Relaxed point defects in BaIn2O4 (Pnma)

Each is one defect in a periodic cell, named by the atoms that it adds and removes. Nearby atoms may have rearranged, and its site needn't be the most stable one. Unless it was free, the lattice is the bulk crystal's, which may come from another functional.

O in place of one In atom (Ba12In23O49, charge -3), loosely relaxed in r2SCAN:
84
Lattice="0 -9.9831 0 -10.1581 0 0 0 0 -11.7614" pbc="T T T"
O -9.015 -7.497 -11.614
O -9.033 -4.16 -11.641
O -9.014 -0.823 -11.615
O -5.862 -7.499 -10.891
O -5.807 -4.16 -10.923
O -5.863 -0.823 -10.892
In -0.851 -7.491 -10.593
In -0.851 -0.827 -10.595
In -4.385 -5.835 -10.509
In -0.803 -4.16 -10.538
In -4.384 -2.485 -10.509
In -4.454 -9.152 -10.442
O -2.977 -4.161 -10.091
O -3.016 -7.478 -10.049
Ba -7.674 -5.834 -10.024
Ba -7.675 -2.487 -10.025
O -3.016 -0.841 -10.048
Ba -7.972 -9.152 -9.412
O -0.4 -9.151 -9.387
O -0.233 -5.833 -9.262
O -0.233 -2.484 -9.263
O -5.214 -5.775 -8.474
O -5.215 -2.547 -8.474
O -5.216 -9.152 -8.423
O -7.817 -7.154 -7.812
O -7.818 -1.166 -7.808
Ba -2.584 -5.801 -7.733
O -8.058 -4.161 -7.68
Ba -2.586 -2.52 -7.735
Ba -2.226 -9.149 -7.582
In -5.8 -7.456 -7.17
In -9.41 -5.891 -7.174
In -5.904 -4.161 -7.165
In -9.411 -2.432 -7.176
In -5.798 -0.864 -7.171
O -0.69 -4.16 -6.773
O -0.844 -7.245 -6.67
O -0.842 -1.073 -6.671
O -3.857 -7.445 -6.068
O -3.892 -4.16 -6.063
O -3.857 -0.875 -6.068
O -8.756 -9.136 -5.851
O -6.086 -9.151 -5.758
O -6.191 -5.794 -5.7
O -6.191 -2.526 -5.701
O -9.402 -5.797 -4.971
O -9.403 -2.522 -4.973
In -4.248 -9.152 -4.674
O -9.633 -9.152 -4.646
In -0.772 -7.412 -4.606
In -4.264 -5.815 -4.645
In -0.699 -4.16 -4.631
In -4.266 -2.506 -4.646
In -0.775 -0.909 -4.607
Ba -7.581 -7.518 -4.232
Ba -7.583 -0.796 -4.243
O -2.151 -9.153 -4.07
Ba -7.559 -4.157 -4.099
O -2.123 -5.776 -4.021
O -2.125 -2.545 -4.022
O -4.882 -7.484 -3.336
O -4.86 -4.161 -3.318
O -4.883 -0.837 -3.338
O -10 -7.455 -2.552
O -9.959 -4.16 -2.576
O -10.001 -0.863 -2.553
O -7.212 -9.152 -1.892
Ba -2.542 -7.492 -1.812
O -7.199 -5.814 -1.805
Ba -2.505 -4.16 -1.79
O -7.199 -2.504 -1.807
Ba -2.543 -0.828 -1.811
In -9.353 -9.151 -1.271
In -5.857 -7.507 -1.293
In -9.374 -5.833 -1.286
In -5.806 -4.16 -1.309
In -9.374 -2.486 -1.287
In -5.857 -0.814 -1.295
O -4.41 -9.152 -0.877
O -4.395 -5.837 -0.904
O -4.396 -2.483 -0.904
O -1.203 -9.151 -0.312
O -1.19 -5.819 -0.223
O -1.189 -2.5 -0.223

O in place of one In atom (Ba12In23O49, charge -5), loosely relaxed in r2SCAN:
84
Lattice="0 -9.9831 0 -10.1581 0 0 0 0 -11.7614" pbc="T T T"
O -8.932 -7.428 -11.701
O -8.944 -4.113 -11.655
O -8.991 -0.821 -11.683
O -5.775 -4.124 -10.963
O -5.756 -0.818 -10.982
O -5.783 -7.423 -10.929
In -0.755 -7.459 -10.631
In -0.694 -4.133 -10.556
In -4.329 -2.458 -10.559
In -0.764 -0.779 -10.624
In -4.511 -9.105 -10.469
In -4.343 -5.8 -10.539
O -2.976 -7.441 -10.071
O -2.911 -4.153 -10.144
Ba -7.612 -2.309 -10.055
O -2.976 -0.772 -10.126
Ba -7.622 -5.9 -10.048
O -0.449 -9.104 -9.413
O -0.156 -5.817 -9.29
O -0.148 -2.453 -9.3
O -5.16 -5.74 -8.502
O -5.15 -2.499 -8.522
O -5.176 -9.108 -8.421
Ba -2.517 -2.457 -7.859
Ba -2.516 -5.773 -7.764
Ba -2.427 -9.103 -7.699
O -7.749 -6.954 -7.705
O -7.968 -4.102 -7.711
O -7.732 -1.273 -7.68
Ba -8.939 -9.111 -7.546
In -5.749 -7.394 -7.204
In -9.367 -5.727 -7.168
In -5.84 -4.111 -7.17
In -9.421 -2.502 -7.204
In -5.741 -0.852 -7.184
O -0.611 -4.186 -6.905
O -0.619 -0.819 -6.928
O -0.728 -7.306 -6.765
O -3.889 -4.233 -6.167
O -3.858 -7.444 -6.097
O -3.889 -0.692 -6.134
O -6.277 -9.083 -5.804
O -6.168 -5.779 -5.687
O -6.026 -2.488 -5.671
O -1.995 -2.475 -5.524
O -9.406 -5.731 -4.988
O -9.361 -2.487 -5.027
O -9.452 -9.134 -4.923
In -4.273 -9.11 -4.691
In -0.661 -7.464 -4.653
In -4.227 -5.775 -4.671
In -3.965 -2.475 -4.659
In -0.765 -0.864 -4.706
In -0.797 -4.017 -4.62
Ba -7.57 -7.444 -4.163
Ba -7.513 -4.109 -4.164
Ba -7.553 -0.804 -4.192
O -2.116 -9.109 -4.134
O -2.078 -5.789 -4.088
O -4.856 -7.459 -3.379
O -4.791 -4.13 -3.359
O -4.824 -0.783 -3.386
O -2.015 -2.489 -3.228
O -9.921 -7.432 -2.604
O -9.854 -4.149 -2.599
O -9.856 -0.779 -2.617
O -7.139 -9.115 -1.955
Ba -2.482 -7.456 -1.865
O -7.14 -5.783 -1.893
O -7.142 -2.458 -1.878
Ba -2.481 -4.206 -1.66
Ba -2.484 -0.71 -1.723
In -5.764 -4.117 -1.357
In -5.772 -0.783 -1.359
In -9.252 -9.117 -1.263
In -5.821 -7.466 -1.311
In -9.303 -5.788 -1.318
In -9.366 -2.45 -1.345
O -4.401 -9.068 -0.912
O -4.392 -5.832 -0.94
O -4.346 -2.464 -0.944
O -1.089 -9.061 -0.328
O -1.089 -5.816 -0.219
O -1.136 -2.472 -0.194

O in place of one In atom (Ba12In23O49, charge -2, atomic moments summing to 0.9 μB), loosely relaxed in r2SCAN:
84
Lattice="0 -9.9831 0 -10.1581 0 0 0 0 -11.7614" pbc="T T T"
O -9.039 -4.159 -11.652
O -9.017 -7.489 -11.626
O -9.017 -0.83 -11.627
O -5.867 -7.504 -10.866
O -5.804 -4.16 -10.925
O -5.866 -0.817 -10.866
In -0.86 -7.488 -10.593
In -0.86 -0.829 -10.593
In -4.387 -5.832 -10.496
In -0.806 -4.159 -10.54
In -4.386 -2.489 -10.496
In -4.454 -9.152 -10.412
O -2.973 -4.161 -10.076
O -3.02 -7.475 -10.03
Ba -7.676 -5.814 -10.041
Ba -7.674 -2.507 -10.04
O -3.02 -0.845 -10.029
Ba -7.959 -9.153 -9.479
O -0.407 -9.15 -9.405
O -0.241 -5.832 -9.261
O -0.239 -2.486 -9.264
O -5.223 -5.776 -8.464
O -5.221 -2.549 -8.464
O -5.237 -9.153 -8.393
O -7.837 -7.163 -7.82
O -7.833 -1.161 -7.818
Ba -2.587 -5.796 -7.723
O -8.051 -4.162 -7.674
Ba -2.586 -2.526 -7.724
Ba -2.247 -9.151 -7.585
In -5.832 -7.45 -7.166
In -9.409 -5.877 -7.177
In -5.904 -4.162 -7.162
In -9.408 -2.442 -7.18
In -5.828 -0.873 -7.168
O -0.694 -4.159 -6.76
O -0.817 -7.267 -6.655
O -0.818 -1.054 -6.663
O -3.894 -7.474 -6.059
O -3.896 -4.162 -6.056
O -3.891 -0.848 -6.058
O -8.762 -9.116 -6.01
O -6.213 -9.156 -5.712
O -6.198 -5.801 -5.684
O -6.196 -2.522 -5.683
O -9.391 -5.805 -4.965
O -9.39 -2.513 -4.967
O -9.554 -9.153 -4.869
In -4.263 -9.152 -4.674
In -0.785 -7.365 -4.594
In -4.267 -5.815 -4.642
In -0.69 -4.159 -4.626
In -4.267 -2.508 -4.643
In -0.785 -0.953 -4.602
O -2.083 -9.151 -4.118
Ba -7.538 -7.47 -4.129
Ba -7.564 -4.162 -4.11
Ba -7.534 -0.852 -4.129
O -2.131 -5.767 -4.018
O -2.13 -2.552 -4.019
O -4.871 -7.496 -3.332
O -4.869 -4.161 -3.315
O -4.869 -0.826 -3.332
O -9.957 -7.487 -2.606
O -9.959 -4.159 -2.581
O -9.953 -0.828 -2.612
O -7.2 -9.152 -1.882
Ba -2.545 -7.497 -1.802
O -7.195 -5.829 -1.826
Ba -2.517 -4.16 -1.778
O -7.194 -2.49 -1.827
Ba -2.542 -0.822 -1.805
In -5.842 -7.51 -1.256
In -9.375 -5.833 -1.29
In -5.809 -4.16 -1.307
In -9.375 -2.483 -1.291
In -5.84 -0.81 -1.256
In -9.346 -9.151 -1.246
O -4.404 -9.152 -0.858
O -4.398 -5.843 -0.894
O -4.397 -2.477 -0.894
O -1.197 -9.151 -0.328
O -1.186 -5.827 -0.237
O -1.186 -2.49 -0.239

O in place of one In atom (Ba12In23O49, charge -4, atomic moments summing to 0.9 μB), loosely relaxed in r2SCAN:
84
Lattice="0 -9.9831 0 -10.1581 0 0 0 0 -11.7614" pbc="T T T"
O -8.97 -7.448 -11.688
O -8.956 -4.125 -11.661
O -9.011 -0.83 -11.706
O -5.774 -4.139 -10.952
O -5.752 -0.829 -10.96
O -5.773 -7.452 -10.927
In -0.786 -7.476 -10.642
In -0.804 -0.797 -10.648
In -4.491 -9.125 -10.471
In -4.344 -5.815 -10.525
In -0.695 -4.138 -10.545
In -4.328 -2.472 -10.543
O -2.977 -7.448 -10.052
Ba -7.627 -5.92 -10.057
O -2.905 -4.15 -10.126
Ba -7.62 -2.324 -10.07
O -2.979 -0.809 -10.075
O -0.489 -9.122 -9.439
O -0.166 -5.815 -9.272
O -0.169 -2.459 -9.296
O -5.141 -5.73 -8.489
O -5.134 -2.513 -8.502
O -5.159 -9.097 -8.421
Ba -2.514 -5.751 -7.752
Ba -2.508 -2.44 -7.767
Ba -2.432 -9.087 -7.7
O -7.736 -6.928 -7.683
O -7.983 -4.095 -7.723
O -7.728 -1.247 -7.714
Ba -8.927 -9.079 -7.637
In -5.738 -7.386 -7.201
In -9.376 -5.704 -7.175
In -5.841 -4.112 -7.178
In -9.381 -2.492 -7.204
In -5.746 -0.835 -7.216
O -0.594 -0.821 -6.94
O -0.716 -7.29 -6.775
O -0.641 -4.135 -6.83
O -3.84 -7.425 -6.095
O -3.833 -4.147 -6.105
O -3.909 -0.732 -6.132
O -6.246 -9.075 -5.805
O -6.121 -5.746 -5.699
O -6.085 -2.489 -5.693
O -1.876 -2.219 -5.299
O -9.357 -9.044 -4.967
O -9.388 -5.71 -4.995
O -9.314 -2.452 -5.027
In -0.564 -0.672 -4.757
In -4.249 -9.105 -4.713
In -0.639 -7.405 -4.663
In -4.138 -2.487 -4.66
In -4.203 -5.765 -4.649
In -0.75 -4.024 -4.605
O -2.071 -9.088 -4.169
Ba -7.523 -7.409 -4.164
Ba -7.494 -0.781 -4.182
O -2.058 -5.786 -4.091
Ba -7.523 -4.102 -4.149
O -4.833 -7.475 -3.376
O -2.341 -2.807 -3.432
O -4.825 -0.777 -3.39
O -4.898 -4.173 -3.34
O -9.912 -0.799 -2.656
O -9.909 -7.436 -2.614
O -9.901 -4.127 -2.597
O -7.139 -9.131 -1.94
Ba -2.475 -7.492 -1.886
O -7.158 -5.808 -1.859
O -7.151 -2.456 -1.868
Ba -2.469 -0.797 -1.859
Ba -2.522 -4.252 -1.584
In -9.266 -9.121 -1.264
In -5.802 -7.496 -1.305
In -9.316 -5.799 -1.317
In -5.792 -4.141 -1.339
In -9.349 -2.458 -1.34
In -5.767 -0.795 -1.332
O -4.357 -9.119 -0.919
O -4.39 -5.859 -0.926
O -4.352 -2.474 -0.94
O -1.133 -9.112 -0.369
O -1.096 -5.832 -0.213
O -1.147 -2.483 -0.235

Ba in place of one O atom (Ba13In24O47, charge +2), loosely relaxed in r2SCAN:
84
Lattice="0 -9.9831 0 -10.1581 0 0 0 0 -11.7614" pbc="T T T"
O -8.932 -4.16 -11.568
O -8.906 -7.468 -11.469
O -8.906 -0.851 -11.471
O -5.747 -7.5 -10.869
O -5.787 -4.16 -10.89
O -5.748 -0.818 -10.868
In -4.286 -9.152 -10.515
In -0.759 -7.463 -10.514
In -4.365 -5.821 -10.513
In -0.716 -4.161 -10.494
In -4.367 -2.5 -10.512
In -0.758 -0.858 -10.515
Ba -7.52 -9.151 -9.987
O -2.944 -7.477 -9.986
O -2.949 -4.161 -10.032
O -2.944 -0.847 -9.986
Ba -7.64 -5.812 -9.927
Ba -7.643 -2.509 -9.926
O -0.222 -9.154 -9.29
O -0.201 -5.815 -9.148
O -0.2 -2.509 -9.147
O -5.231 -9.151 -8.392
O -5.254 -5.832 -8.442
O -5.254 -2.489 -8.442
Ba -2.612 -9.151 -7.791
Ba -2.606 -5.772 -7.842
Ba -2.606 -2.547 -7.842
O -8.022 -7.465 -7.67
O -8.02 -0.859 -7.672
O -8.045 -4.164 -7.554
In -9.38 -9.152 -7.476
In -5.88 -7.483 -7.15
In -5.865 -4.161 -7.157
In -5.88 -0.837 -7.151
In -9.445 -5.818 -7.114
In -9.443 -2.505 -7.114
O -0.671 -7.625 -6.804
O -0.664 -0.693 -6.802
O -0.774 -4.161 -6.661
O -3.936 -4.159 -6.081
O -3.702 -7.427 -5.962
O -3.705 -0.891 -5.964
O -6.208 -9.15 -5.651
O -6.23 -5.842 -5.72
O -6.231 -2.478 -5.721
In -1.641 -7.106 -5.065
In -1.643 -1.211 -5.066
O -9.625 -5.981 -4.961
O -9.62 -2.34 -4.962
In -4.308 -9.151 -4.579
In -4.37 -5.725 -4.583
In -4.37 -2.592 -4.585
In -0.72 -4.158 -4.487
Ba -9.824 -9.152 -4.24
Ba -7.727 -4.161 -4.187
O -2.11 -9.149 -4.139
Ba -7.337 -7.338 -3.978
Ba -7.337 -0.983 -3.981
O -2.303 -5.596 -3.869
O -2.305 -2.718 -3.868
O -4.812 -7.467 -3.309
O -5.103 -4.159 -3.328
O -4.813 -0.852 -3.309
O -9.895 -4.158 -2.531
O -9.779 -7.557 -2.425
O -9.782 -0.76 -2.425
O -7.095 -9.149 -1.827
O -7.15 -5.838 -1.806
O -7.15 -2.475 -1.805
Ba -2.402 -7.475 -1.733
Ba -2.403 -0.841 -1.733
Ba -2.504 -4.159 -1.602
In -5.834 -4.158 -1.278
In -5.722 -7.496 -1.244
In -9.285 -5.832 -1.216
In -9.285 -2.485 -1.217
In -5.722 -0.821 -1.243
In -9.22 -9.151 -1.037
O -4.277 -9.152 -0.891
O -4.347 -5.834 -0.89
O -4.348 -2.485 -0.889
O -1.099 -9.152 -0.159
O -1.076 -5.827 -0.15
O -1.077 -2.493 -0.15

Ba in place of one O atom (Ba13In24O47, charge +4), loosely relaxed in r2SCAN:
84
Lattice="0 -9.9831 0 -10.1581 0 0 0 0 -11.7614" pbc="T T T"
O -9.052 -7.474 -11.581
O -9.061 -4.159 -11.562
O -9.052 -0.844 -11.581
O -5.744 -4.16 -10.971
O -5.735 -7.495 -10.795
O -5.736 -0.825 -10.794
In -4.263 -5.781 -10.572
In -4.264 -2.539 -10.57
In -4.306 -9.151 -10.491
In -0.837 -7.467 -10.491
In -0.81 -4.159 -10.462
In -0.837 -0.85 -10.491
Ba -7.65 -5.801 -10.074
Ba -7.651 -2.518 -10.072
Ba -7.685 -9.151 -10.024
O -2.916 -4.159 -9.957
O -2.997 -7.484 -9.889
O -2.997 -0.834 -9.889
O -0.243 -9.15 -9.235
O -0.182 -5.841 -9.171
O -0.181 -2.475 -9.171
O -5.173 -5.574 -8.597
O -5.175 -2.743 -8.595
O -5.395 -9.151 -8.323
Ba -2.636 -9.152 -7.682
O -7.948 -7.553 -7.657
O -8.017 -4.161 -7.668
O -7.949 -0.767 -7.655
In -5.69 -7.175 -7.553
Ba -2.527 -5.799 -7.639
Ba -2.526 -2.52 -7.639
In -5.691 -1.144 -7.549
In -9.627 -9.152 -7.284
In -9.388 -5.83 -7.179
In -9.387 -2.489 -7.178
In -5.906 -4.16 -7.116
O -0.722 -7.498 -6.751
O -0.673 -4.159 -6.761
O -0.722 -0.821 -6.75
O -4.118 -7.614 -6.086
O -4.118 -0.706 -6.086
O -3.997 -4.161 -6.047
Ba -6.882 -9.149 -5.899
O -6.281 -5.945 -5.807
O -6.281 -2.375 -5.805
O -9.256 -9.152 -5.058
O -9.432 -5.835 -5.013
O -9.432 -2.484 -5.012
In -0.674 -7.46 -4.609
In -4.339 -5.848 -4.648
In -0.75 -4.16 -4.619
In -4.339 -2.474 -4.647
In -0.674 -0.859 -4.608
In -4.014 -9.152 -4.494
Ba -7.582 -4.16 -4.268
O -2.154 -5.855 -4.17
O -2.155 -2.464 -4.17
O -1.973 -9.151 -4.098
Ba -7.705 -7.27 -3.623
Ba -7.704 -1.048 -3.625
O -4.956 -7.559 -3.388
O -4.978 -4.162 -3.373
O -4.954 -0.762 -3.387
O -9.945 -4.161 -2.586
O -10.013 -7.487 -2.529
O -10.012 -0.832 -2.528
Ba -2.474 -7.48 -1.779
Ba -2.516 -4.16 -1.837
Ba -2.475 -0.84 -1.779
O -7.203 -9.151 -1.694
O -7.215 -5.824 -1.629
O -7.216 -2.495 -1.631
In -5.812 -4.16 -1.324
In -9.445 -9.151 -1.17
In -5.756 -7.507 -1.188
In -9.458 -5.789 -1.187
In -9.457 -2.53 -1.188
In -5.757 -0.812 -1.188
O -4.344 -9.151 -0.88
O -4.353 -5.852 -0.95
O -4.354 -2.466 -0.949
O -1.228 -9.151 -0.131
O -1.233 -5.813 -0.144
O -1.233 -2.505 -0.144

Ba in place of one O atom (Ba13In24O47, charge +3, atomic moments summing to 0.7 μB), loosely relaxed in r2SCAN:
84
Lattice="0 -9.9831 0 -10.1581 0 0 0 0 -11.7614" pbc="T T T"
O -8.93 -4.16 -11.567
O -8.909 -7.467 -11.478
O -8.91 -0.854 -11.479
O -5.751 -7.503 -10.864
O -5.789 -4.16 -10.883
O -5.752 -0.817 -10.864
In -4.294 -9.152 -10.519
In -0.761 -7.461 -10.518
In -4.371 -5.82 -10.513
In -0.716 -4.16 -10.495
In -4.372 -2.5 -10.512
In -0.762 -0.859 -10.518
Ba -7.528 -9.152 -9.996
O -2.951 -7.475 -9.992
O -2.953 -4.161 -10.024
O -2.951 -0.846 -9.992
Ba -7.644 -5.811 -9.927
Ba -7.645 -2.509 -9.927
O -0.227 -9.152 -9.299
O -0.2 -5.816 -9.144
O -0.2 -2.505 -9.143
O -5.245 -9.152 -8.382
O -5.262 -5.84 -8.433
O -5.262 -2.48 -8.433
Ba -2.623 -9.151 -7.806
Ba -2.611 -5.775 -7.839
Ba -2.611 -2.544 -7.839
O -8.045 -7.49 -7.642
O -8.044 -0.833 -7.642
In -9.41 -9.153 -7.497
O -8.054 -4.162 -7.539
In -5.863 -4.16 -7.155
In -5.886 -7.485 -7.15
In -9.451 -5.819 -7.117
In -9.451 -2.502 -7.117
In -5.886 -0.835 -7.149
O -0.679 -7.635 -6.813
O -0.676 -0.684 -6.812
O -0.77 -4.161 -6.656
O -3.933 -4.159 -6.074
O -3.669 -7.428 -5.942
O -3.67 -0.889 -5.943
O -6.191 -9.15 -5.656
O -6.224 -5.849 -5.728
O -6.225 -2.47 -5.728
In -1.61 -7.116 -5.066
In -1.61 -1.201 -5.066
O -9.653 -6.002 -4.965
O -9.65 -2.32 -4.965
In -4.297 -9.15 -4.574
In -4.364 -5.727 -4.583
In -4.363 -2.59 -4.584
In -0.718 -4.159 -4.483
Ba -9.78 -9.153 -4.242
O -2.082 -9.15 -4.165
Ba -7.72 -4.162 -4.187
Ba -7.316 -7.317 -3.966
Ba -7.321 -0.997 -3.969
O -2.288 -5.618 -3.887
O -2.289 -2.698 -3.886
O -4.798 -7.469 -3.311
O -5.099 -4.159 -3.337
O -4.8 -0.848 -3.312
O -9.891 -4.16 -2.539
O -9.788 -7.556 -2.429
O -9.791 -0.765 -2.429
O -7.1 -9.15 -1.828
O -7.15 -5.838 -1.803
O -7.15 -2.477 -1.804
Ba -2.398 -7.479 -1.733
Ba -2.399 -0.839 -1.732
Ba -2.501 -4.159 -1.616
In -5.831 -4.159 -1.278
In -5.723 -7.494 -1.24
In -9.288 -5.831 -1.214
In -9.288 -2.489 -1.215
In -5.724 -0.823 -1.239
In -9.231 -9.152 -1.037
O -4.286 -9.152 -0.894
O -4.35 -5.832 -0.889
O -4.351 -2.486 -0.889
O -1.105 -9.152 -0.152
O -1.081 -5.824 -0.145
O -1.081 -2.496 -0.144

Ba in place of one In atom (Ba13In23O48, charge -1), loosely relaxed in r2SCAN:
84
Lattice="0 -9.9831 0 -10.1581 0 0 0 0 -11.7614" pbc="T T T"
O -9.001 -7.491 -11.608
O -9.029 -4.159 -11.611
O -9.002 -0.827 -11.607
O -5.804 -7.49 -10.886
O -5.777 -4.159 -10.912
O -5.805 -0.828 -10.886
In -0.824 -7.485 -10.55
In -4.357 -9.15 -10.46
In -4.351 -5.819 -10.488
In -0.811 -4.158 -10.511
In -4.351 -2.5 -10.488
In -0.826 -0.832 -10.55
Ba -7.678 -9.149 -10.04
O -2.989 -7.482 -9.987
Ba -7.656 -5.798 -10.018
O -2.965 -4.159 -10.018
Ba -7.657 -2.52 -10.017
O -2.991 -0.835 -9.986
O -0.32 -9.15 -9.332
O -0.228 -5.82 -9.22
O -0.228 -2.496 -9.22
O -5.22 -5.774 -8.459
O -5.219 -2.546 -8.459
O -5.272 -9.151 -8.439
O -7.845 -7.118 -7.852
O -7.844 -1.2 -7.852
Ba -2.595 -5.805 -7.685
O -8.05 -4.16 -7.676
Ba -2.594 -2.513 -7.685
Ba -2.479 -9.151 -7.633
In -5.83 -7.437 -7.171
In -9.443 -5.789 -7.175
In -9.443 -2.529 -7.175
In -5.83 -0.883 -7.171
Ba -9.107 -9.151 -7.089
In -5.89 -4.16 -7.137
O -0.822 -7.325 -6.67
O -0.725 -4.159 -6.745
O -0.822 -0.991 -6.67
O -3.93 -7.495 -6.053
O -3.93 -0.823 -6.053
O -3.907 -4.159 -6.042
O -6.337 -9.151 -5.766
O -6.212 -5.812 -5.684
O -6.211 -2.507 -5.684
O -9.408 -5.812 -4.988
O -9.408 -2.505 -4.989
O -9.511 -9.15 -4.623
In -4.317 -9.151 -4.649
In -0.743 -7.467 -4.553
In -4.271 -5.817 -4.627
In -0.71 -4.158 -4.594
In -4.271 -2.501 -4.626
In -0.744 -0.85 -4.553
O -2.168 -9.151 -4.067
Ba -7.561 -4.157 -4.105
Ba -7.579 -7.465 -4.045
O -2.119 -5.8 -4.041
O -2.12 -2.517 -4.041
Ba -7.579 -0.853 -4.045
O -4.895 -7.493 -3.327
O -4.863 -4.16 -3.307
O -4.895 -0.825 -3.327
O -9.947 -4.159 -2.566
O -9.986 -7.43 -2.515
O -9.987 -0.887 -2.515
O -7.198 -9.151 -1.784
Ba -2.517 -7.485 -1.797
O -7.184 -5.821 -1.786
Ba -2.491 -4.16 -1.781
O -7.185 -2.497 -1.785
Ba -2.517 -0.833 -1.796
In -9.395 -9.15 -1.292
In -5.801 -7.49 -1.277
In -5.79 -4.159 -1.297
In -5.8 -0.828 -1.277
In -9.37 -5.813 -1.248
In -9.372 -2.505 -1.249
O -4.373 -9.151 -0.872
O -4.365 -5.832 -0.887
O -4.365 -2.485 -0.887
O -1.192 -9.151 -0.252
O -1.182 -5.82 -0.183
O -1.183 -2.498 -0.183

In in place of one O atom (Ba12In25O47, charge +1), loosely relaxed in r2SCAN:
84
Lattice="0 -9.9831 0 -10.1581 0 0 0 0 -11.7614" pbc="T T T"
O -8.837 -7.506 -11.554
O -8.936 -4.161 -11.58
O -8.84 -0.814 -11.557
O -5.756 -4.16 -10.857
O -5.715 -7.482 -10.821
O -5.71 -0.839 -10.814
In -0.717 -7.518 -10.559
In -0.717 -0.8 -10.559
In -4.302 -9.151 -10.473
In -0.74 -4.16 -10.474
In -4.307 -5.813 -10.427
In -4.305 -2.505 -10.427
O -2.903 -7.492 -9.985
Ba -7.604 -5.819 -9.966
Ba -7.602 -2.501 -9.967
O -2.9 -0.825 -9.984
O -2.924 -4.16 -9.93
Ba -7.576 -9.151 -9.658
O -0.162 -9.151 -9.231
O -0.147 -5.849 -9.213
O -0.147 -2.469 -9.213
O -5.234 -9.151 -8.376
O -5.259 -5.84 -8.404
O -5.258 -2.481 -8.402
Ba -2.58 -9.152 -7.711
Ba -2.573 -5.824 -7.653
O -8.016 -4.16 -7.695
Ba -2.572 -2.496 -7.653
O -8.035 -7.51 -7.569
O -8.036 -0.812 -7.571
In -9.419 -5.809 -7.203
In -9.42 -2.512 -7.203
In -9.465 -9.152 -7.092
In -5.828 -7.484 -7.072
In -5.872 -4.16 -7.126
In -5.828 -0.836 -7.072
O -0.725 -7.505 -6.798
O -0.718 -4.16 -6.802
O -0.725 -0.815 -6.796
O -3.948 -4.16 -6.072
O -3.87 -7.511 -5.993
O -3.87 -0.809 -5.995
O -6.233 -9.152 -5.652
O -6.234 -5.83 -5.684
O -6.234 -2.489 -5.682
O -9.436 -5.807 -5.073
O -9.435 -2.513 -5.072
O -9.545 -9.152 -4.895
In -0.85 -7.392 -4.699
In -0.848 -0.929 -4.697
In -4.274 -9.153 -4.574
In -4.294 -5.801 -4.621
In -0.693 -4.16 -4.622
In -4.293 -2.519 -4.621
O -2.165 -5.753 -4.163
O -2.163 -2.568 -4.16
Ba -7.619 -7.453 -4.144
Ba -7.57 -4.16 -4.087
Ba -7.618 -0.867 -4.14
O -2.06 -9.152 -3.933
O -4.898 -7.482 -3.293
O -4.874 -4.16 -3.29
O -4.894 -0.839 -3.294
O -0.089 -7.137 -2.704
O -0.086 -1.18 -2.703
O -9.892 -4.161 -2.57
In -10.071 -9.149 -2.18
O -7.164 -5.842 -1.793
Ba -2.411 -4.159 -1.8
O -7.167 -2.48 -1.794
Ba -2.566 -7.409 -1.747
Ba -2.564 -0.907 -1.748
In -5.782 -4.158 -1.264
In -5.68 -7.417 -1.232
In -9.326 -5.811 -1.236
In -9.327 -2.511 -1.236
In -5.682 -0.898 -1.23
In -7.883 -9.155 -0.923
O -4.285 -9.148 -0.863
O -4.328 -5.774 -0.836
O -4.329 -2.543 -0.836
O -1.157 -9.149 -0.314
O -1.087 -5.826 -0.143
O -1.088 -2.493 -0.143

In in place of one O atom (Ba12In25O47, charge +3), loosely relaxed in r2SCAN:
84
Lattice="0 -9.9831 0 -10.1581 0 0 0 0 -11.7614" pbc="T T T"
O -9.015 -7.479 -11.586
O -9.002 -4.161 -11.565
O -9.015 -0.841 -11.586
O -5.762 -4.161 -10.897
O -5.757 -7.494 -10.825
O -5.757 -0.827 -10.824
In -4.325 -9.153 -10.494
In -0.829 -7.46 -10.536
In -4.303 -5.801 -10.508
In -0.783 -4.16 -10.483
In -4.303 -2.52 -10.508
In -0.829 -0.859 -10.536
Ba -7.669 -9.151 -10.033
Ba -7.646 -5.82 -10.013
O -2.928 -4.16 -9.954
Ba -7.646 -2.502 -10.012
O -2.981 -7.484 -9.923
O -2.981 -0.837 -9.923
O -0.299 -9.151 -9.292
O -0.18 -5.843 -9.175
O -0.179 -2.474 -9.175
O -5.232 -5.718 -8.491
O -5.233 -2.603 -8.492
O -5.333 -9.152 -8.367
Ba -2.709 -9.153 -7.695
Ba -2.543 -5.796 -7.662
O -8.028 -4.162 -7.658
Ba -2.543 -2.525 -7.662
O -8.067 -7.594 -7.643
O -8.064 -0.73 -7.641
In -9.825 -9.152 -7.351
In -5.677 -7.287 -7.27
In -5.678 -1.033 -7.27
In -9.428 -5.812 -7.16
In -9.428 -2.51 -7.159
In -5.883 -4.16 -7.104
O -0.783 -7.475 -6.74
O -0.693 -4.161 -6.739
O -0.783 -0.846 -6.74
In -7.352 -9.151 -6.277
O -3.949 -7.544 -6.022
O -3.935 -4.161 -6.038
O -3.949 -0.779 -6.023
O -6.228 -5.866 -5.731
O -6.228 -2.455 -5.73
O -9.24 -9.153 -5.164
O -9.408 -5.846 -5.012
O -9.408 -2.476 -5.012
In -0.677 -7.459 -4.591
In -4.264 -5.817 -4.599
In -0.71 -4.161 -4.586
In -4.264 -2.505 -4.598
In -0.677 -0.863 -4.591
In -4.135 -9.153 -4.535
O -1.999 -9.153 -4.109
O -2.096 -5.83 -4.101
Ba -7.564 -4.16 -4.148
O -2.097 -2.49 -4.101
Ba -7.566 -7.362 -3.788
Ba -7.567 -0.96 -3.788
O -4.86 -7.519 -3.328
O -4.9 -4.162 -3.322
O -4.859 -0.803 -3.327
O -9.933 -7.499 -2.568
O -9.911 -4.161 -2.57
O -9.934 -0.823 -2.568
Ba -2.459 -7.48 -1.784
Ba -2.482 -4.16 -1.786
Ba -2.459 -0.842 -1.784
O -7.162 -9.152 -1.709
O -7.17 -5.825 -1.715
O -7.17 -2.496 -1.713
In -5.782 -4.16 -1.277
In -9.383 -9.152 -1.213
In -5.741 -7.494 -1.21
In -9.371 -5.807 -1.221
In -9.371 -2.515 -1.221
In -5.742 -0.827 -1.21
O -4.324 -9.152 -0.873
O -4.334 -5.837 -0.891
O -4.334 -2.483 -0.89
O -1.181 -9.152 -0.18
O -1.169 -5.81 -0.164
O -1.169 -2.509 -0.164
